Relaxed structures from a DFT study of these cases:
- HfCl4 adsorbed on a full inhibitor layer of butanoic acid (bound by nPrCOOH + NH2* → C4H7O2* + NH3; 4.3 per nm²) on amorphous Si3N4 with 4.3 NH2 and 4.3 NH per nm²
- the reaction N-H* + HfCl4 → N-HfCl3* + HCl at a full inhibitor layer of butanoic acid (bound by nPrCOOH + NH2* → C4H7O2* + NH3; 4.3 per nm²) on amorphous Si3N4 with 4.3 NH2 and 4.3 NH per nm²
- the reaction [C4H7O2]* + HfCl4 → Cl* + [C4H7O2]HfCl3 at a full inhibitor layer of butanoic acid (bound by nPrCOOH + NH2* → C4H7O2* + NH3; 4.3 per nm²) on amorphous Si3N4 with 4.3 NH2 and 4.3 NH per nm²
- HfCl4 adsorbed on a full inhibitor layer of butanoic acid (bound by nPrCOOH + NH2* → C4H7O2* + NH3; 4.3 per nm²), less one molecule per cell, on amorphous Si3N4 with 4.3 NH2 and 4.3 NH per nm²
- the reaction N-H* + HfCl4 → N-HfCl3* + HCl at a full inhibitor layer of butanoic acid (bound by nPrCOOH + NH2* → C4H7O2* + NH3; 4.3 per nm²), less one molecule per cell, on amorphous Si3N4 with 4.3 NH2 and 4.3 NH per nm²
- the reaction [C4H7O2]* + HfCl4 → Cl* + [C4H7O2]HfCl3 at a full inhibitor layer of butanoic acid (bound by nPrCOOH + NH2* → C4H7O2* + NH3; 4.3 per nm²), less one molecule per cell, on amorphous Si3N4 with 4.3 NH2 and 4.3 NH per nm²

They can include metastable forms and reference structures, such as a clean host or a free molecule. Learned potentials proposed many of the starting structures, and made any amorphous part.

A slab (C20Cl4H53HfN41O10Si31), relaxed in r2SCAN+rVV10 with the first 39 atoms held:
160
Lattice="10.7284 0 0 0.5929 10.8538 0 0 0 30" pbc="T T F"
H 2.188 4.547 6
H 5.754 2.33 6.18
H 10.494 4.261 6.169
H 3.997 7.335 6.398
H 6.981 8.052 6.417
H 3.483 2.948 6.589
H 6.258 10.457 6.727
H 5.228 4.859 6.786
Si 1.007 4.577 6.898
H 1.956 8.568 7.009
H 10.335 1.802 7.178
N 3.734 6.919 7.282
Si 5.192 1.868 7.478
N 3.711 2.662 7.536
N 8.811 6.255 7.483
H 2.967 10.382 7.474
N 5.474 0.144 7.553
H 8.732 0.884 7.606
H 11.187 8.916 7.608
N 0.959 6.191 7.706
Si 7.428 7.49 7.714
N 8.138 0.096 7.828
Si 4.791 5.75 7.882
Si 2.231 7.385 7.867
N 10.335 8.554 8.019
N 1.193 3.546 8.275
Si 10.277 6.88 8.401
N 3.258 10.443 8.433
Si 10.619 2.415 8.501
N 6.178 6.616 8.522
Si 6.697 0.455 8.707
N 6.376 2.136 8.839
Si 2.889 3.427 8.774
Si 9.291 9.658 8.783
Si 8.696 4.95 8.914
N 7.897 8.588 8.904
N 9.094 3.269 8.985
N 3.942 4.813 9.137
N 2.371 7.853 9.543
Si 2.265 0.8 9.62
N 0.547 1.16 9.588
Si 3.468 9.267 9.642
N 9.816 5.938 9.784
Si 7.489 3.038 9.854
N 7.27 4.747 9.883
N 3.102 2.259 9.983
N 4.962 8.65 10.034
Si 6.617 8.927 10.018
Si 6.406 6.197 10.21
N 7.108 10.531 10.319
N 9.665 10.545 10.294
Si 3.933 5.066 10.835
N 3.395 10.561 10.82
Si 10.522 0.299 10.927
Si 1.977 7.037 11.089
N 6.992 7.605 11.081
N 4.993 6.283 11.223
N 2.291 5.308 11.259
N 7.76 2.519 11.512
Si 10.031 5.739 11.456
Si 8.436 10.325 11.464
Si 3.68 2.433 11.604
N 4.672 3.779 11.646
Si 4.698 7.93 11.643
N 0.391 7.042 11.72
N 0.928 9.709 11.678
N 10.51 4.127 11.927
N 3.014 7.979 12.141
N 4.743 1.231 12.169
N 10.478 1.38 12.321
Si 9.411 2.77 12.35
N 8.965 8.847 12.279
Si 4.36 10.689 12.28
Si 1.469 4.217 12.362
Si 10.621 8.54 12.375
Si 6.439 1.692 12.535
N 2.224 2.664 12.53
N 8.705 6.047 12.465
Si 7.932 7.521 12.457
H 4.899 4.101 12.587
N 5.252 9.258 12.632
N 7.403 0.342 12.826
Si 2.129 9.331 12.855
Si 1.301 1.384 13.244
H 8.447 5.415 13.229
N 2.906 10.792 13.323
H 5.482 9.146 13.611
H 8.026 10.733 13.722
O 1.554 4.806 13.937
O 7.041 7.545 13.909
N 0.852 8.59 13.904
O 6.246 2.552 13.965
O 9.078 2.971 13.964
O 3.749 5.314 14.008
H 1.135 7.635 14.141
C 2.737 4.984 14.586
O 7.972 4.781 14.711
O 0.901 1.741 14.822
C 8.687 3.825 14.923
O 5.685 0.608 14.95
C 5.898 1.793 15.046
C 7.621 7.74 15.075
O 8.791 8.137 15.122
Cl 9.141 0.094 15.439
O 3.024 1.617 15.54
C 1.847 1.666 15.798
H 5.409 9.195 16.02
H 10.325 3.634 16.133
C 2.685 4.702 16.053
H 6.019 6.792 16.054
Hf 10.624 8.842 16.087
H 3.141 3.716 16.165
Cl 10.898 6.474 16.163
C 5.835 2.557 16.327
H 4.852 3.035 16.344
H 6.555 3.372 16.293
C 9.246 3.496 16.266
C 6.787 7.532 16.279
H 1.654 4.609 16.375
H 9.123 2.426 16.452
H 3.227 6.721 16.597
C 6.16 8.862 16.742
Cl 2.143 9.319 16.699
H 4.516 5.54 16.792
H 6.934 9.631 16.763
C 3.443 5.7 16.923
H 8.835 5.405 17.138
H 7.442 7.16 17.069
C 1.289 1.712 17.188
H 0.44 1.027 17.252
H 0.865 2.71 17.335
C 8.738 4.357 17.411
H 5.212 0.883 17.475
H 6.946 1.113 17.471
C 5.991 1.645 17.538
H 7.675 4.177 17.572
H 2.795 0.473 18.066
H 4.74 7.963 18.112
C 5.535 8.71 18.119
H 3.126 2.184 18.172
C 2.33 1.441 18.258
Cl 9.671 8.965 18.258
C 3.053 5.534 18.386
H 5.094 9.653 18.446
H 2.009 5.819 18.535
H 10.554 4.376 18.59
C 9.504 4.091 18.698
H 3.168 4.495 18.71
C 5.897 2.378 18.87
H 4.99 2.985 18.931
H 6.287 8.413 18.854
H 6.745 3.044 19.034
H 9.47 3.034 18.977
H 3.665 6.155 19.041
H 9.094 4.672 19.526
C 1.726 1.472 19.653
H 5.876 1.668 19.698
H 0.946 0.714 19.755
H 1.277 2.444 19.87
H 2.483 1.277 20.415

A slab (C20Cl4H53HfN41O10Si31), relaxed in r2SCAN+rVV10 with the first 39 atoms held:
160
Lattice="10.7284 0 0 0.5929 10.8538 0 0 0 30" pbc="T T F"
H 2.188 4.547 6
H 5.754 2.33 6.18
H 10.494 4.261 6.169
H 3.997 7.335 6.398
H 6.981 8.052 6.417
H 3.483 2.948 6.589
H 6.258 10.457 6.727
H 5.228 4.859 6.786
Si 1.007 4.577 6.898
H 1.956 8.568 7.009
H 10.335 1.802 7.178
N 3.734 6.919 7.282
Si 5.192 1.868 7.478
N 3.711 2.662 7.536
N 8.811 6.255 7.483
H 2.967 10.382 7.474
N 5.474 0.144 7.553
H 8.732 0.884 7.606
H 11.187 8.916 7.608
N 0.959 6.191 7.706
Si 7.428 7.49 7.714
N 8.138 0.096 7.828
Si 4.791 5.75 7.882
Si 2.231 7.385 7.867
N 10.335 8.554 8.019
N 1.193 3.546 8.275
Si 10.277 6.88 8.401
N 3.258 10.443 8.433
Si 10.619 2.415 8.501
N 6.178 6.616 8.522
Si 6.697 0.455 8.707
N 6.376 2.136 8.839
Si 2.889 3.427 8.774
Si 9.291 9.658 8.783
Si 8.696 4.95 8.914
N 7.897 8.588 8.904
N 9.094 3.269 8.985
N 3.942 4.813 9.137
N 2.371 7.853 9.543
Si 2.264 0.799 9.62
N 0.545 1.16 9.59
Si 3.468 9.267 9.642
N 9.816 5.938 9.784
Si 7.491 3.037 9.852
N 7.27 4.747 9.883
N 3.099 2.259 9.985
N 4.962 8.649 10.033
Si 6.617 8.928 10.017
Si 6.407 6.197 10.21
N 7.108 10.531 10.319
N 9.665 10.543 10.296
Si 3.935 5.064 10.835
N 3.392 10.56 10.821
Si 10.522 0.3 10.931
Si 1.979 7.037 11.089
N 6.991 7.606 11.081
N 4.994 6.282 11.225
N 2.295 5.307 11.266
N 7.765 2.514 11.505
Si 10.032 5.739 11.454
Si 8.436 10.322 11.466
Si 3.679 2.432 11.605
N 4.677 3.775 11.641
Si 4.701 7.93 11.643
N 0.392 7.041 11.717
N 0.929 9.71 11.686
N 10.512 4.127 11.923
N 3.016 7.978 12.143
N 4.741 1.231 12.175
N 10.48 1.383 12.322
Si 9.412 2.772 12.348
N 8.967 8.845 12.28
Si 4.358 10.689 12.28
Si 1.469 4.217 12.367
Si 10.622 8.537 12.377
Si 6.441 1.694 12.524
N 2.227 2.665 12.535
N 8.706 6.046 12.463
Si 7.932 7.52 12.457
H 4.907 4.094 12.582
N 5.251 9.259 12.631
N 7.387 0.336 12.824
Si 2.13 9.33 12.86
H 8.445 5.414 13.226
Si 1.302 1.387 13.251
N 2.906 10.793 13.328
H 5.489 9.146 13.609
H 8.026 10.746 13.73
O 6.255 2.585 13.928
O 1.536 4.802 13.948
O 7.035 7.543 13.906
N 0.858 8.574 13.904
O 9.074 2.981 13.962
O 3.746 5.227 14.043
H 1.145 7.618 14.132
C 2.714 4.942 14.612
O 7.963 4.791 14.704
O 0.9 1.759 14.824
C 8.674 3.833 14.92
O 5.731 0.683 15.018
C 5.899 1.879 15.043
C 7.614 7.752 15.072
O 8.782 8.148 15.116
Cl 9.192 0.085 15.35
O 2.993 1.594 15.622
C 1.808 1.652 15.836
H 4.876 3.374 16.025
H 5.349 9.173 15.953
H 10.301 3.659 16.136
C 2.638 4.69 16.085
H 6.029 6.794 16.072
Hf 10.63 8.842 16.074
C 5.744 2.747 16.243
H 3.084 3.704 16.235
Cl 10.856 6.473 16.183
H 6.575 3.449 16.268
C 9.224 3.504 16.267
C 6.776 7.561 16.276
H 9.115 2.432 16.448
H 1.603 4.616 16.399
H 4.463 5.622 16.71
H 3.091 6.721 16.652
C 6.11 8.89 16.686
Cl 2.149 9.304 16.688
H 6.86 9.682 16.677
C 3.396 5.709 16.93
H 8.714 5.402 17.112
H 7.435 7.236 17.084
H 0.321 1.01 17.195
C 1.182 1.683 17.197
H 7.307 0.687 17.262
H 0.762 2.682 17.338
H 4.796 1.221 17.37
C 8.709 4.357 17.418
C 5.571 1.969 17.538
H 7.672 4.105 17.646
C 6.843 1.296 18.039
H 2.692 0.463 18.1
H 4.715 8.012 18.095
C 5.491 8.779 18.069
Cl 9.667 9.037 18.235
C 2.139 1.373 18.335
H 5.191 2.652 18.305
H 7.584 2.025 18.373
H 2.88 2.173 18.41
C 3.138 5.478 18.411
H 5.028 9.725 18.356
H 10.582 4.508 18.494
H 2.079 5.621 18.643
C 9.553 4.184 18.671
H 3.414 4.462 18.706
H 6.252 8.532 18.813
H 6.63 0.64 18.885
H 9.58 3.141 18.997
H 3.707 6.172 19.031
H 9.16 4.784 19.494
H 0.667 0.403 19.591
C 1.4 1.211 19.655
H 0.868 2.125 19.927
H 2.09 0.974 20.466

A slab (C20H53N41O10Si31), relaxed in r2SCAN+rVV10 with the first 39 atoms held:
155
Lattice="10.7284 0 0 0.5929 10.8538 0 0 0 27.5" pbc="T T F"
H 2.188 4.547 6
H 5.754 2.33 6.18
H 10.494 4.261 6.169
H 3.997 7.335 6.398
H 6.981 8.052 6.417
H 3.483 2.948 6.589
H 6.258 10.457 6.727
H 5.228 4.859 6.786
Si 1.007 4.577 6.898
H 1.956 8.568 7.009
H 10.335 1.802 7.178
N 3.734 6.919 7.282
Si 5.192 1.868 7.478
N 3.711 2.662 7.536
N 8.811 6.255 7.483
H 2.967 10.382 7.474
N 5.474 0.144 7.553
H 8.732 0.884 7.605
H 11.187 8.916 7.608
N 0.959 6.191 7.706
Si 7.428 7.49 7.714
N 8.138 0.096 7.828
Si 4.791 5.75 7.882
Si 2.231 7.385 7.867
N 10.335 8.554 8.019
N 1.193 3.546 8.275
Si 10.277 6.88 8.401
N 3.258 10.443 8.433
Si 10.619 2.415 8.501
N 6.178 6.616 8.522
Si 6.697 0.455 8.707
N 6.376 2.136 8.839
Si 2.889 3.427 8.774
Si 9.291 9.658 8.783
Si 8.696 4.95 8.914
N 7.897 8.588 8.904
N 9.094 3.269 8.985
N 3.942 4.813 9.137
N 2.371 7.853 9.543
Si 2.271 0.8 9.611
N 0.549 1.141 9.554
Si 3.481 9.262 9.637
Si 7.494 3.035 9.832
N 9.804 5.954 9.789
N 7.269 4.74 9.881
N 3.088 2.268 9.995
N 4.979 8.645 10.03
Si 6.637 8.918 10.035
Si 6.414 6.196 10.216
N 7.104 10.533 10.337
N 9.645 10.542 10.304
Si 3.915 5.096 10.828
N 3.425 10.568 10.805
Si 10.535 0.256 10.882
Si 1.954 7.075 11.112
N 7.031 7.586 11.084
N 4.997 6.292 11.229
N 2.284 5.338 11.284
N 7.778 2.475 11.465
Si 10.014 5.758 11.459
Si 8.426 10.339 11.502
Si 3.665 2.461 11.615
N 4.647 3.809 11.642
Si 4.7 7.94 11.639
N 0.967 9.673 11.595
N 11.099 7.059 11.758
N 10.482 4.105 11.85
N 3.032 7.998 12.145
N 4.752 1.27 12.183
N 10.5 1.355 12.25
Si 9.426 2.74 12.267
Si 1.425 4.235 12.341
N 8.952 8.87 12.329
Si 4.389 10.708 12.251
Si 10.628 8.582 12.434
Si 6.446 1.743 12.511
N 8.689 6.012 12.495
Si 7.937 7.51 12.496
N 2.218 2.708 12.558
H 4.917 4.125 12.57
N 5.279 9.276 12.614
Si 2.136 9.365 12.838
N 7.374 0.379 12.886
Si 1.287 1.386 13.184
N 2.95 10.836 13.299
H 8.765 5.52 13.394
H 5.526 9.138 13.586
H 7.897 10.701 13.741
O 6.277 2.828 13.787
O 9.048 2.773 13.887
O 1.225 4.901 13.87
O 7.008 7.515 13.904
N 0.85 8.843 13.868
O 3.36 5.385 14.362
O 0.856 1.702 14.748
C 2.193 5.332 14.687
H 0.885 8.212 14.653
C 5.707 2.455 14.961
C 8.983 3.506 14.988
O 8.865 4.714 14.994
C 7.623 7.523 15.111
O 5.327 1.324 15.165
O 8.799 7.773 15.235
H 9.418 0.733 15.481
H 4.847 4.248 15.614
H 3.338 7.847 15.551
H 7.73 1.094 15.76
C 1.762 1.741 15.773
H 6.573 4.169 15.814
C 5.658 3.586 15.941
H 0.748 6.34 15.879
H 5.677 7.086 15.867
H 2.791 10.583 15.874
O 2.434 2.718 15.978
C 1.633 5.71 16.031
H 7.081 9.964 16.075
C 8.731 1.22 16.176
C 6.695 7.196 16.245
C 9.063 2.704 16.263
H 1.249 4.775 16.448
H 5.387 9.635 16.416
C 1.792 0.473 16.57
H 10.09 2.838 16.627
H 7.022 6.222 16.619
C 2.972 7.785 16.58
H 2.082 8.414 16.661
H 0.76 0.158 16.752
C 6.39 9.624 16.85
H 3.562 5.742 16.938
H 8.43 3.213 16.996
C 2.652 6.347 16.959
H 3.736 8.211 17.234
C 5.463 3.137 17.384
C 6.775 8.243 17.354
C 8.789 0.556 17.545
H 4.424 2.834 17.518
H 9.23 10.332 17.463
H 3.628 0.875 17.575
H 6.072 2.246 17.569
H 6.412 10.373 17.643
C 2.619 0.554 17.842
H 7.794 8.257 17.752
H 9.755 0.725 18.028
H 2.273 6.313 17.984
H 8.02 0.954 18.213
H 5.241 5.133 18.217
H 6.119 7.932 18.172
H 6.882 4.502 18.31
H 3.305 10.4 18.256
C 5.826 4.226 18.384
H 1.923 2.501 18.501
C 2.029 1.488 18.892
H 1.044 1.144 19.217
H 5.641 3.898 19.409
H 2.667 1.538 19.777

A slab (C20H53N41O10Si31), relaxed in r2SCAN+rVV10 with the first 39 atoms held:
155
Lattice="10.7284 0 0 0.5929 10.8538 0 0 0 27.5" pbc="T T F"
H 2.188 4.547 6
H 5.754 2.33 6.18
H 10.494 4.261 6.169
H 3.997 7.335 6.398
H 6.981 8.052 6.417
H 3.483 2.948 6.589
H 6.258 10.457 6.727
H 5.228 4.859 6.786
Si 1.007 4.577 6.898
H 1.956 8.568 7.009
H 10.335 1.802 7.178
N 3.734 6.919 7.282
Si 5.192 1.868 7.478
N 3.711 2.662 7.536
N 8.811 6.255 7.483
H 2.967 10.382 7.474
N 5.474 0.144 7.553
H 8.732 0.884 7.605
H 11.187 8.916 7.608
N 0.959 6.191 7.706
Si 7.428 7.49 7.714
N 8.138 0.096 7.828
Si 4.791 5.75 7.882
Si 2.231 7.385 7.867
N 10.335 8.554 8.019
N 1.193 3.546 8.275
Si 10.277 6.88 8.401
N 3.258 10.443 8.433
Si 10.619 2.415 8.501
N 6.178 6.616 8.522
Si 6.697 0.455 8.707
N 6.376 2.136 8.839
Si 2.889 3.427 8.774
Si 9.291 9.658 8.783
Si 8.696 4.95 8.914
N 7.897 8.588 8.904
N 9.094 3.269 8.985
N 3.942 4.813 9.137
N 2.371 7.853 9.543
Si 2.27 0.801 9.61
N 0.548 1.143 9.554
Si 3.478 9.263 9.64
Si 7.493 3.034 9.837
N 9.803 5.954 9.791
N 7.27 4.741 9.884
N 3.089 2.268 9.994
N 4.978 8.651 10.034
Si 6.637 8.921 10.033
Si 6.412 6.197 10.215
N 7.106 10.533 10.336
N 9.646 10.54 10.304
Si 3.918 5.092 10.828
N 3.418 10.57 10.808
Si 10.532 0.264 10.882
Si 1.961 7.069 11.107
N 7.023 7.589 11.084
N 4.995 6.292 11.227
N 2.285 5.334 11.275
N 7.778 2.473 11.472
Si 10.015 5.76 11.462
Si 8.428 10.341 11.505
Si 3.671 2.458 11.613
N 4.652 3.807 11.638
Si 4.704 7.94 11.64
N 0.968 9.683 11.598
N 11.106 7.058 11.749
N 10.485 4.112 11.87
N 3.032 7.998 12.142
N 4.753 1.265 12.18
N 10.496 1.362 12.249
Si 9.422 2.744 12.276
Si 1.434 4.234 12.341
N 8.962 8.86 12.318
Si 4.384 10.711 12.252
Si 10.636 8.58 12.417
Si 6.453 1.726 12.523
N 8.694 6.026 12.503
Si 7.929 7.519 12.496
N 2.221 2.704 12.556
H 4.925 4.12 12.566
N 5.273 9.279 12.62
Si 2.137 9.365 12.836
N 7.377 0.362 12.893
Si 1.285 1.389 13.183
N 2.944 10.836 13.307
H 8.749 5.521 13.396
H 5.462 9.161 13.607
H 7.9 10.655 13.738
O 6.268 2.811 13.795
O 9.023 2.793 13.891
O 1.286 4.925 13.868
O 7.034 7.487 13.91
N 0.852 8.82 13.865
O 3.446 5.419 14.234
C 2.291 5.415 14.601
H 0.931 8.142 14.607
O 0.817 1.713 14.734
C 5.675 2.433 14.957
C 8.99 3.524 14.995
O 8.948 4.739 15.001
C 7.249 8.112 15.087
O 5.307 1.297 15.155
O 7.853 9.154 15.186
H 9.38 0.737 15.515
H 4.74 4.199 15.57
H 7.689 1.114 15.661
C 1.677 1.79 15.791
H 6.462 4.191 15.821
H 0.781 6.309 15.8
H 2.861 7.826 15.819
C 5.567 3.57 15.924
C 1.808 5.95 15.92
H 5.652 7.001 15.892
O 2.393 2.743 15.954
H 2.589 10.62 16.091
C 8.652 1.236 16.157
C 6.635 7.351 16.224
C 8.996 2.715 16.269
H 7.24 6.441 16.328
C 2.721 7.002 16.53
H 1.735 5.08 16.584
C 1.582 0.591 16.686
H 10.002 2.844 16.692
H 3.711 6.567 16.677
H 0.523 0.346 16.806
H 6.092 10.112 16.753
H 8.329 3.231 16.967
H 4.676 9.116 17.092
H 4.398 2.569 17.392
C 5.334 3.124 17.356
C 5.681 9.372 17.44
H 8.976 10.349 17.401
C 8.583 0.561 17.52
C 6.559 8.13 17.528
H 6.124 2.427 17.656
H 1.205 8.017 17.706
H 3.366 0.875 17.831
C 2.174 7.53 17.847
H 7.569 8.413 17.836
C 2.3 0.73 18.019
H 9.515 0.677 18.08
H 7.784 0.984 18.134
H 4.46 4.977 18.056
C 5.279 4.301 18.317
H 6.205 4.882 18.294
H 6.175 7.456 18.3
H 2.851 8.256 18.298
H 1.899 2.825 18.41
H 5.578 9.845 18.419
H 2.032 6.716 18.563
H 2.802 10.633 18.551
C 1.761 1.857 18.892
H 0.695 1.726 19.093
H 5.119 3.97 19.345
H 2.276 1.886 19.854

A slab (C20H53N41O10Si31), relaxed in r2SCAN+rVV10 with the first 39 atoms held:
155
Lattice="10.7284 0 0 0.5929 10.8538 0 0 0 27.5" pbc="T T F"
H 2.188 4.547 6
H 5.754 2.33 6.18
H 10.494 4.261 6.169
H 3.997 7.335 6.398
H 6.981 8.052 6.417
H 3.483 2.948 6.589
H 6.258 10.457 6.727
H 5.228 4.859 6.786
Si 1.007 4.577 6.898
H 1.956 8.568 7.009
H 10.335 1.802 7.178
N 3.734 6.919 7.282
Si 5.192 1.868 7.478
N 3.711 2.662 7.536
N 8.811 6.255 7.483
H 2.967 10.382 7.474
N 5.474 0.144 7.553
H 8.732 0.884 7.605
H 11.187 8.916 7.608
N 0.959 6.191 7.706
Si 7.428 7.49 7.714
N 8.138 0.096 7.828
Si 4.791 5.75 7.882
Si 2.231 7.385 7.867
N 10.335 8.554 8.019
N 1.193 3.546 8.275
Si 10.277 6.88 8.401
N 3.258 10.443 8.433
Si 10.619 2.415 8.501
N 6.178 6.616 8.522
Si 6.697 0.455 8.707
N 6.376 2.136 8.839
Si 2.889 3.427 8.774
Si 9.291 9.658 8.783
Si 8.696 4.95 8.914
N 7.897 8.588 8.904
N 9.094 3.269 8.985
N 3.942 4.813 9.137
N 2.371 7.853 9.543
Si 2.271 0.801 9.613
N 0.55 1.143 9.558
Si 3.473 9.263 9.638
Si 7.493 3.038 9.833
N 9.813 5.949 9.781
N 7.268 4.743 9.877
N 3.087 2.271 10.002
N 4.971 8.647 10.017
Si 6.627 8.93 10.025
Si 6.415 6.2 10.215
N 7.107 10.537 10.335
N 9.651 10.538 10.297
Si 3.918 5.084 10.831
N 3.42 10.568 10.809
Si 10.535 0.257 10.885
Si 1.961 7.068 11.112
N 6.997 7.61 11.091
N 4.998 6.283 11.225
N 2.285 5.328 11.288
Si 10.017 5.754 11.449
N 7.771 2.489 11.473
Si 8.437 10.33 11.491
Si 3.661 2.453 11.628
Si 4.716 7.935 11.628
N 0.968 9.677 11.61
N 4.644 3.801 11.657
N 11.104 7.052 11.758
N 10.479 4.104 11.85
N 3.041 7.993 12.137
N 4.749 1.261 12.198
N 10.485 1.356 12.253
Si 9.418 2.744 12.277
Si 1.42 4.224 12.341
N 8.966 8.861 12.314
Si 4.385 10.7 12.257
N 8.667 6.017 12.431
Si 10.639 8.572 12.439
Si 6.453 1.725 12.509
Si 7.937 7.519 12.481
N 2.207 2.693 12.573
H 4.908 4.118 12.587
N 5.278 9.275 12.608
Si 2.145 9.352 12.845
N 7.403 0.374 12.87
Si 1.275 1.366 13.19
H 8.542 5.438 13.267
N 2.952 10.826 13.312
H 5.581 9.139 13.563
H 7.909 10.714 13.734
O 6.257 2.753 13.827
O 9.102 2.853 13.919
O 1.232 4.879 13.882
O 7.054 7.559 13.918
N 0.865 8.815 13.874
O 3.386 5.349 14.323
H 0.901 8.159 14.64
O 0.762 1.581 14.748
C 2.227 5.313 14.67
O 8.213 4.732 14.77
C 8.794 3.679 14.912
C 5.823 2.232 14.998
C 7.725 7.529 15.097
O 5.743 1.036 15.179
O 8.931 7.584 15.157
H 4.479 3.665 15.669
H 5.789 9.359 15.768
C 1.54 1.638 15.853
H 6.144 4.117 15.915
H 0.736 6.208 15.896
O 2.387 2.482 16.008
C 5.449 3.276 16
C 1.706 5.714 16.022
H 5.934 6.885 16.053
H 10.311 3.03 16.186
C 9.232 3.187 16.26
C 6.803 7.51 16.277
H 8.803 2.191 16.423
H 2.821 7.517 16.377
H 2.059 10.478 16.407
H 1.49 4.766 16.533
C 6.356 8.943 16.606
H 7.24 9.579 16.716
H 3.65 6.051 16.849
H 0.086 0.543 16.921
C 1.178 0.585 16.856
C 2.672 6.54 16.852
H 9.285 5.145 17.115
H 7.349 7.085 17.121
H 4.74 1.823 17.388
C 5.348 2.729 17.415
C 8.922 4.151 17.393
H 7.84 4.248 17.516
H 6.341 2.424 17.765
H 4.603 8.407 17.762
C 5.511 9.004 17.869
H 2.908 0.813 18.095
H 3.708 3.964 18.068
H 5.216 10.032 18.087
C 1.823 0.787 18.216
C 2.166 6.709 18.278
H 1.204 7.229 18.297
C 4.733 3.738 18.373
H 5.294 4.677 18.385
H 1.542 1.772 18.603
H 10.652 3.65 18.596
C 9.564 3.7 18.697
H 6.062 8.621 18.732
H 2.025 5.735 18.754
H 2.318 9.568 18.832
H 2.868 7.276 18.893
H 9.215 2.706 18.993
C 2.018 10.552 19.2
H 0.935 10.53 19.348
H 4.704 3.353 19.394
H 9.338 4.389 19.513
H 2.487 10.702 20.174

A slab (C20Cl3H52HfN41O10Si31), relaxed in r2SCAN+rVV10 with the first 39 atoms held:
158
Lattice="10.7284 0 0 0.5929 10.8538 0 0 0 30" pbc="T T F"
H 2.188 4.547 6
H 5.754 2.33 6.18
H 10.494 4.261 6.169
H 3.997 7.335 6.398
H 6.981 8.052 6.417
H 3.483 2.948 6.589
H 6.258 10.457 6.727
H 5.228 4.859 6.786
Si 1.007 4.577 6.898
H 1.956 8.568 7.009
H 10.335 1.802 7.178
N 3.734 6.919 7.282
Si 5.192 1.868 7.478
N 3.711 2.662 7.536
N 8.811 6.255 7.483
H 2.967 10.382 7.474
N 5.474 0.144 7.553
H 8.732 0.884 7.606
H 11.187 8.916 7.608
N 0.959 6.191 7.706
Si 7.428 7.49 7.714
N 8.138 0.096 7.828
Si 4.791 5.75 7.882
Si 2.231 7.385 7.867
N 10.335 8.554 8.019
N 1.193 3.546 8.275
Si 10.277 6.88 8.401
N 3.258 10.443 8.433
Si 10.619 2.415 8.501
N 6.178 6.616 8.522
Si 6.697 0.455 8.707
N 6.376 2.136 8.839
Si 2.889 3.427 8.774
Si 9.291 9.658 8.783
Si 8.696 4.95 8.914
N 7.897 8.588 8.904
N 9.094 3.269 8.985
N 3.942 4.813 9.137
N 2.371 7.853 9.543
Si 2.274 0.802 9.616
N 0.553 1.156 9.574
Si 3.467 9.267 9.643
Si 7.491 3.037 9.843
N 9.821 5.937 9.778
N 7.268 4.745 9.881
N 3.104 2.264 9.989
N 4.964 8.648 10.036
Si 6.619 8.929 10.021
Si 6.406 6.197 10.212
N 7.104 10.535 10.329
N 9.654 10.555 10.293
Si 3.927 5.069 10.835
N 3.418 10.569 10.812
Si 10.538 0.268 10.898
Si 1.967 7.051 11.1
N 6.994 7.606 11.081
N 4.994 6.282 11.23
N 2.288 5.316 11.271
Si 10.031 5.739 11.445
N 7.767 2.497 11.49
Si 8.434 10.347 11.477
Si 3.67 2.437 11.618
N 4.664 3.781 11.65
Si 4.691 7.931 11.643
N 0.967 9.669 11.592
N 11.108 7.045 11.73
N 10.495 4.11 11.893
N 4.741 1.24 12.201
N 3.017 7.978 12.153
N 10.481 1.346 12.295
Si 9.418 2.741 12.305
Si 1.448 4.219 12.349
N 8.967 8.866 12.282
Si 4.364 10.687 12.276
N 8.686 6.032 12.425
Si 7.954 7.525 12.439
Si 10.634 8.561 12.386
Si 6.44 1.716 12.534
N 2.202 2.673 12.531
H 4.879 4.102 12.594
N 5.266 9.255 12.637
N 7.408 0.369 12.861
Si 2.109 9.328 12.865
Si 1.292 1.371 13.219
H 8.449 5.404 13.199
N 2.914 10.794 13.314
H 5.444 9.123 13.626
H 7.935 10.723 13.736
O 6.256 2.684 13.894
O 9.104 2.911 13.934
O 1.415 4.863 13.916
N 0.809 8.725 13.885
O 7.137 7.552 13.955
O 3.642 5.169 14.09
C 2.547 5.139 14.603
O 8.105 4.774 14.691
O 0.849 1.67 14.809
C 8.821 3.81 14.875
O 9.055 7.844 15.019
O 5.798 0.87 15.139
C 5.927 2.071 15.061
C 7.827 7.634 15.063
O 2.976 2.054 15.402
C 1.835 1.832 15.728
H 5.386 8.842 15.85
Hf 10.841 8.846 15.772
H 10.539 3.755 15.988
H 6.307 3.93 16.02
C 2.283 5.359 16.061
Cl 9.574 10.792 16.067
C 5.74 3.017 16.204
H 4.681 3.288 16.16
C 9.482 3.539 16.181
H 1.379 5.963 16.178
H 6.399 6.671 16.267
C 7.058 7.542 16.326
H 6.835 9.705 16.334
H 9.439 2.468 16.387
H 2.014 4.375 16.465
H 3.675 6.933 16.486
C 6.228 8.824 16.549
Cl 2.289 9.387 16.561
H 4.334 5.318 16.664
C 3.448 5.928 16.853
H 9.066 5.443 17.046
H 7.769 7.409 17.142
H 0.608 0.976 17.236
C 1.374 1.748 17.153
C 8.954 4.394 17.316
H 0.869 2.687 17.396
H 7.886 4.217 17.425
H 5.479 1.459 17.648
H 7.109 2.081 17.58
C 6.056 2.382 17.555
Cl 10.508 7.448 17.706
H 3.075 0.638 17.819
H 3.219 2.365 18.029
C 5.719 8.891 17.979
C 2.522 1.53 18.121
H 5.123 9.791 18.131
H 5.089 8.032 18.219
C 3.13 5.966 18.342
C 9.657 4.129 18.637
H 6.279 4.266 18.637
H 10.717 4.394 18.582
H 2.337 6.685 18.554
C 5.749 3.313 18.722
H 2.791 4.986 18.692
H 6.553 8.911 18.685
H 4.686 3.549 18.772
H 9.583 3.077 18.927
H 4.005 6.237 18.935
H 9.22 4.729 19.437
C 2.04 1.398 19.557
H 1.362 0.549 19.664
H 6.035 2.861 19.673
H 1.504 2.295 19.879
H 2.877 1.245 20.241
